Relaxed structures: Fm-3m Ni(111) on Fm-3m NiSi2(111)

7 cells of Ni(111) on 3 of NiSi2(111), with [2-31] along [1-21]; the film is strained by +1.4% and +1.4% in the plane and −1.6% along its normal. The learned potential PET-MAD placed the film on the substrate, for up to three pairs of terminations. DFT then relaxed up to 6 Å on each side of the interface, with the rest of the substrate held and the rest of the film rigid, and the same atoms of each slab alone.

The interface (Ni54Si24), relaxed in r2SCAN+rVV10:
78
Lattice="0 6.5824 0 -5.7006 -3.2912 0 0 0 35.84" pbc="T T F"
Si -1.903 -1.093 6.729
Si -3.804 2.198 6.729
Si -0.003 2.198 6.729
Ni -3.804 0.004 7.489
Ni -0.004 0.004 7.489
Ni -1.904 3.296 7.489
Si -3.804 -2.189 8.21
Si -1.903 1.102 8.21
Si -0.003 4.393 8.21
Si -3.803 0.001 9.777
Si -0.003 0.001 9.777
Si -1.903 3.292 9.777
Ni -3.803 -2.193 10.574
Ni -1.903 1.099 10.574
Ni -0.003 4.39 10.574
Si -1.902 -1.096 11.323
Si -3.802 2.196 11.323
Si -0.002 2.196 11.323
Si -5.699 1.097 12.879
Si -1.898 1.096 12.878
Si -3.799 4.387 12.88
Ni -1.899 -1.095 13.638
Ni -3.798 2.191 13.637
Ni -0.002 2.195 13.638
Si -5.697 -3.288 14.422
Si -3.803 -0.003 14.426
Si -1.906 3.296 14.423
Si -5.699 -1.093 15.983
Si -3.806 2.196 15.983
Si -1.903 5.482 15.983
Ni -5.699 -3.288 16.683
Ni -3.803 -0.003 16.69
Ni -1.907 3.294 16.684
Si -1.899 1.097 17.387
Si -3.804 -2.193 17.477
Si -0.005 4.393 17.487
Ni -5.191 -1.732 19.246
Ni -2.734 -1.206 19.247
Ni -4.325 0.634 19.221
Ni -1.118 3.44 19.219
Ni -0.292 5.841 19.214
Ni -3.51 2.982 19.25
Ni -1.913 1.113 19.478
Ni -4.094 -0.777 21.244
Ni -4.891 3.457 21.244
Ni -2.458 3.942 21.243
Ni -0.015 4.403 21.211
Ni -1.636 -0.33 21.296
Ni -3.301 1.59 21.298
Ni -0.805 2.072 21.297
Ni -3.816 -2.182 23.242
Ni -5.434 -0.29 23.237
Ni -3.006 0.165 23.239
Ni -0.553 0.638 23.239
Ni -4.645 2.055 23.237
Ni -2.189 2.527 23.239
Ni -1.37 4.857 23.238
Ni -5.173 -1.712 25.226
Ni -2.73 -1.242 25.226
Ni -4.359 0.639 25.226
Ni -1.916 1.109 25.226
Ni -3.544 2.99 25.226
Ni -1.101 3.46 25.226
Ni -0.287 5.811 25.226
Ni -4.087 -0.772 27.197
Ni -1.644 -0.302 27.197
Ni -3.273 1.579 27.197
Ni -0.83 2.049 27.197
Ni -4.902 3.46 27.197
Ni -2.458 3.93 27.197
Ni -0.015 4.4 27.197
Ni -3.816 -2.182 29.168
Ni -5.444 -0.302 29.168
Ni -3.001 0.169 29.168
Ni -0.558 0.639 29.168
Ni -4.63 2.049 29.168
Ni -2.187 2.52 29.168
Ni -1.373 4.87 29.168

The strained slab of Fm-3m Ni(111) alone (Ni42), relaxed in r2SCAN+rVV10:
42
Lattice="0 6.5824 0 -5.7006 -3.2912 0 0 0 23.04" pbc="T T F"
Ni -5.171 -1.712 6.584
Ni -2.728 -1.242 6.584
Ni -4.356 0.639 6.584
Ni -1.913 1.109 6.584
Ni -3.542 2.99 6.584
Ni -1.099 3.46 6.584
Ni -0.284 5.811 6.584
Ni -4.088 -0.771 8.542
Ni -1.645 -0.301 8.542
Ni -3.273 1.579 8.542
Ni -0.83 2.05 8.542
Ni -4.902 3.46 8.542
Ni -2.459 3.93 8.542
Ni -0.016 4.401 8.542
Ni -3.815 -2.182 10.519
Ni -5.444 -0.301 10.519
Ni -3.001 0.169 10.519
Ni -0.557 0.639 10.519
Ni -4.629 2.05 10.519
Ni -2.186 2.52 10.519
Ni -1.372 4.871 10.519
Ni -5.172 -1.712 12.506
Ni -2.729 -1.241 12.506
Ni -4.357 0.639 12.506
Ni -1.914 1.11 12.506
Ni -3.543 2.99 12.506
Ni -1.1 3.46 12.506
Ni -0.286 5.811 12.506
Ni -4.086 -0.771 14.477
Ni -1.643 -0.301 14.477
Ni -3.272 1.58 14.477
Ni -0.829 2.05 14.477
Ni -4.9 3.46 14.477
Ni -2.457 3.931 14.477
Ni -0.014 4.401 14.477
Ni -3.815 -2.182 16.448
Ni -5.443 -0.301 16.448
Ni -3 0.169 16.448
Ni -0.557 0.639 16.448
Ni -4.629 2.05 16.448
Ni -2.186 2.52 16.448
Ni -1.371 4.871 16.448
